Relaxed structures from a DFT study of C (P63/mmc); graphitic structure, in tension along [10-10]

They can include metastable forms, forms that only their symmetry keeps from distorting, and reference structures, such as a clean host or a free molecule. Many lattices were held, and may come from another functional.

The crystal (C), relaxed in r2SCAN+rVV10 with its tensile strain held at 1% and its other strains free:
{"group": "Cmcm", "cell": {"a": 2.451, "b": 4.295, "c": 6.666}, "sites": [["C", "4c", 0, 0.0006, 0.75], ["C", "4c", 0, 0.3322, 0.25]]}

The crystal (C), relaxed in r2SCAN+rVV10 with its tensile strain held at 2.5% and its other strains free:
{"group": "Cmcm", "cell": {"a": 2.446, "b": 4.359, "c": 6.684}, "sites": [["C", "4c", 0, 0.003, 0.75], ["C", "4c", 0, 0.3293, 0.25]]}

The crystal (C), relaxed in r2SCAN+rVV10 with its tensile strain held at 5% and its other strains free:
{"group": "Cmcm", "cell": {"a": 2.438, "b": 4.465, "c": 6.695}, "sites": [["C", "4c", 0, 0.1781, 0.25], ["C", "4c", 0, 0.4898, 0.75]]}

The crystal (C), relaxed in r2SCAN+rVV10 with its tensile strain held at 7.5% and its other strains free:
{"group": "Cmcm", "cell": {"a": 2.431, "b": 4.571, "c": 6.722}, "sites": [["C", "4c", 0, 0.1707, 0.25], ["C", "4c", 0, 0.4972, 0.75]]}

The crystal (C), relaxed in r2SCAN+rVV10 with its tensile strain held at 10% and its other strains free:
{"group": "Cmcm", "cell": {"a": 2.427, "b": 4.678, "c": 6.724}, "sites": [["C", "4c", 0, 0.0058, 0.25], ["C", "4c", 0, 0.3282, 0.75]]}

The crystal (C), relaxed in r2SCAN+rVV10 with its tensile strain held at 12.5% and its other strains free:
{"group": "Cmcm", "cell": {"a": 2.424, "b": 4.784, "c": 6.733}, "sites": [["C", "4c", 0, 0.1718, 0.75], ["C", "4c", 0, 0.4918, 0.25]]}

The crystal (C), relaxed in r2SCAN+rVV10 with its tensile strain held at 15% and its other strains free, with forces of up to 0.12 eV/Å left:
{"group": "Cmcm", "cell": {"a": 2.42, "b": 4.89, "c": 6.737}, "sites": [["C", "4c", 0, 0.1725, 0.75], ["C", "4c", 0, 0.4886, 0.25]]}

The crystal (C), relaxed in r2SCAN+rVV10 with its tensile strain held at 22.5% and its other strains free, with forces of up to 0.11 eV/Å left:
{"group": "Cmcm", "cell": {"a": 2.421, "b": 5.209, "c": 6.713}, "sites": [["C", "4c", 0, 0.1815, 0.75], ["C", "4c", 0, 0.4639, 0.25]]}

The crystal (C), relaxed in r2SCAN+rVV10 with its tensile strain held at 20% and its other strains free:
{"group": "Cmcm", "cell": {"a": 2.421, "b": 5.103, "c": 6.718}, "sites": [["C", "4c", 0, 0.1807, 0.75], ["C", "4c", 0, 0.4698, 0.25]]}

The crystal (C), relaxed in r2SCAN+rVV10 with its tensile strain held at 25% and its other strains free:
{"group": "Cmcm", "cell": {"a": 2.431, "b": 5.315, "c": 6.684}, "sites": [["C", "4c", 0, 0.1764, 0.75], ["C", "4c", 0, 0.461, 0.25]]}

The crystal (C), relaxed in r2SCAN+rVV10 with its tensile strain held at 17.5% and its other strains free:
{"group": "Cmcm", "cell": {"a": 2.421, "b": 4.996, "c": 6.745}, "sites": [["C", "4c", 0, 0.0211, 0.75], ["C", "4c", 0, 0.3233, 0.25]]}

The crystal (C), relaxed in rev-vdW-DF2 with its tensile strain held at 1% and its other strains free:
{"group": "Cmcm", "cell": {"a": 2.461, "b": 4.313, "c": 6.653}, "sites": [["C", "4c", 0, 0.0016, 0.75], ["C", "4c", 0, 0.3312, 0.25]]}

The crystal (C), relaxed in rev-vdW-DF2 with its tensile strain held at 2.5% and its other strains free:
{"group": "Cmcm", "cell": {"a": 2.455, "b": 4.377, "c": 6.658}, "sites": [["C", "4c", 0, 0.0037, 0.75], ["C", "4c", 0, 0.3285, 0.25]]}

The crystal (C), relaxed in rev-vdW-DF2 with its tensile strain held at 5% and its other strains free:
{"group": "Cmcm", "cell": {"a": 2.447, "b": 4.484, "c": 6.652}, "sites": [["C", "4c", 0, 0.009, 0.75], ["C", "4c", 0, 0.323, 0.25]]}

The crystal (C), relaxed in rev-vdW-DF2 with its tensile strain held at 7.5% and its other strains free:
{"group": "Cmcm", "cell": {"a": 2.442, "b": 4.59, "c": 6.705}, "sites": [["C", "4c", 0, 0.0113, 0.75], ["C", "4c", 0, 0.3212, 0.25]]}

The crystal (C), relaxed in rev-vdW-DF2 with its tensile strain held at 10% and its other strains free:
{"group": "Cmcm", "cell": {"a": 2.436, "b": 4.697, "c": 6.689}, "sites": [["C", "4c", 0, 0.0137, 0.75], ["C", "4c", 0, 0.32, 0.25]]}

The crystal (C), relaxed in rev-vdW-DF2 with its tensile strain held at 12.5% and its other strains free:
{"group": "Cmcm", "cell": {"a": 2.432, "b": 4.804, "c": 6.701}, "sites": [["C", "4c", 0, 0.0153, 0.75], ["C", "4c", 0, 0.3208, 0.25]]}

The crystal (C), relaxed in rev-vdW-DF2 with its tensile strain held at 15% and its other strains free:
{"group": "Cmcm", "cell": {"a": 2.43, "b": 4.911, "c": 6.711}, "sites": [["C", "4c", 0, 0.0114, 0.75], ["C", "4c", 0, 0.3279, 0.25]]}

The crystal (C), relaxed in rev-vdW-DF2 with its tensile strain held at 22.5% and its other strains free, with forces of up to 0.11 eV/Å left:
{"group": "Cmcm", "cell": {"a": 2.43, "b": 5.231, "c": 6.686}, "sites": [["C", "4c", 0, 0.0329, 0.75], ["C", "4c", 0, 0.3213, 0.25]]}

The crystal (C), relaxed in rev-vdW-DF2 with its tensile strain held at 20% and its other strains free:
{"group": "Cmcm", "cell": {"a": 2.429, "b": 5.124, "c": 6.694}, "sites": [["C", "4c", 0, 0.0272, 0.75], ["C", "4c", 0, 0.3219, 0.25]]}

The crystal (C), relaxed in rev-vdW-DF2 with its tensile strain held at 25% and its other strains free:
{"group": "Cmcm", "cell": {"a": 2.439, "b": 5.338, "c": 6.661}, "sites": [["C", "4c", 0, 0.0328, 0.75], ["C", "4c", 0, 0.3294, 0.25]]}

The crystal (C), relaxed in rev-vdW-DF2 with its tensile strain held at 17.5% and its other strains free:
{"group": "Cmcm", "cell": {"a": 2.429, "b": 5.017, "c": 6.71}, "sites": [["C", "4c", 0, 0.0213, 0.75], ["C", "4c", 0, 0.3226, 0.25]]}

The crystal (C), relaxed in rev-vdW-DF2 with its tensile strain held at 18.5% and its other strains free:
{"group": "Cmcm", "cell": {"a": 2.429, "b": 5.06, "c": 6.709}, "sites": [["C", "4c", 0, 0.0237, 0.75], ["C", "4c", 0, 0.3223, 0.25]]}

The crystal (C), relaxed in optB88-vdW with its tensile strain held at 1% and its other strains free:
{"group": "Cmcm", "cell": {"a": 2.461, "b": 4.314, "c": 6.707}, "sites": [["C", "4c", 0, 0.1687, 0.25], ["C", "4c", 0, 0.4984, 0.75]]}

The crystal (C), relaxed in optB88-vdW with its tensile strain held at 2.5% and its other strains free:
{"group": "Cmcm", "cell": {"a": 2.455, "b": 4.378, "c": 6.703}, "sites": [["C", "4c", 0, 0.1714, 0.75], ["C", "4c", 0, 0.4963, 0.25]]}

The crystal (C), relaxed in optB88-vdW with its tensile strain held at 5% and its other strains free:
{"group": "Cmcm", "cell": {"a": 2.448, "b": 4.484, "c": 6.737}, "sites": [["C", "4c", 0, 0.1731, 0.75], ["C", "4c", 0, 0.4948, 0.25]]}

The crystal (C), relaxed in optB88-vdW with its tensile strain held at 7.5% and its other strains free:
{"group": "Cmcm", "cell": {"a": 2.441, "b": 4.591, "c": 6.759}, "sites": [["C", "4c", 0, 0.0113, 0.25], ["C", "4c", 0, 0.3213, 0.75]]}

The crystal (C), relaxed in optB88-vdW with its tensile strain held at 10% and its other strains free:
{"group": "Cmcm", "cell": {"a": 2.438, "b": 4.698, "c": 6.749}, "sites": [["C", "4c", 0, 0.1817, 0.25], ["C", "4c", 0, 0.4842, 0.75]]}

The crystal (C), relaxed in optB88-vdW with its tensile strain held at 12.5% and its other strains free, with forces of up to 0.13 eV/Å left:
{"group": "Cmcm", "cell": {"a": 2.432, "b": 4.805, "c": 6.75}, "sites": [["C", "4c", 0, 0.0167, 0.25], ["C", "4c", 0, 0.3191, 0.75]]}

The crystal (C), relaxed in optB88-vdW with its tensile strain held at 15% and its other strains free:
{"group": "Cmcm", "cell": {"a": 2.431, "b": 4.911, "c": 6.739}, "sites": [["C", "4c", 0, 0.1793, 0.25], ["C", "4c", 0, 0.4806, 0.75]]}

The crystal (C), relaxed in optB88-vdW with its tensile strain held at 22.5% and its other strains free:
{"group": "Cmcm", "cell": {"a": 2.433, "b": 5.232, "c": 6.723}, "sites": [["C", "4c", 0, 0.1707, 0.75], ["C", "4c", 0, 0.4732, 0.25]]}

The crystal (C), relaxed in optB88-vdW with its tensile strain held at 17.5% and its other strains free:
{"group": "Cmcm", "cell": {"a": 2.43, "b": 5.018, "c": 6.744}, "sites": [["C", "4c", 0, 0.0221, 0.25], ["C", "4c", 0, 0.3226, 0.75]]}

The crystal (C), relaxed in optB88-vdW with its tensile strain held at 18.5% and its other strains free:
{"group": "Cmcm", "cell": {"a": 2.43, "b": 5.061, "c": 6.739}, "sites": [["C", "4c", 0, 0.0242, 0.25], ["C", "4c", 0, 0.3225, 0.75]]}

The crystal (C), relaxed in optB88-vdW with its tensile strain held at 20% and its other strains free:
{"group": "Cmcm", "cell": {"a": 2.431, "b": 5.125, "c": 6.737}, "sites": [["C", "4c", 0, 0.0277, 0.25], ["C", "4c", 0, 0.3224, 0.75]]}
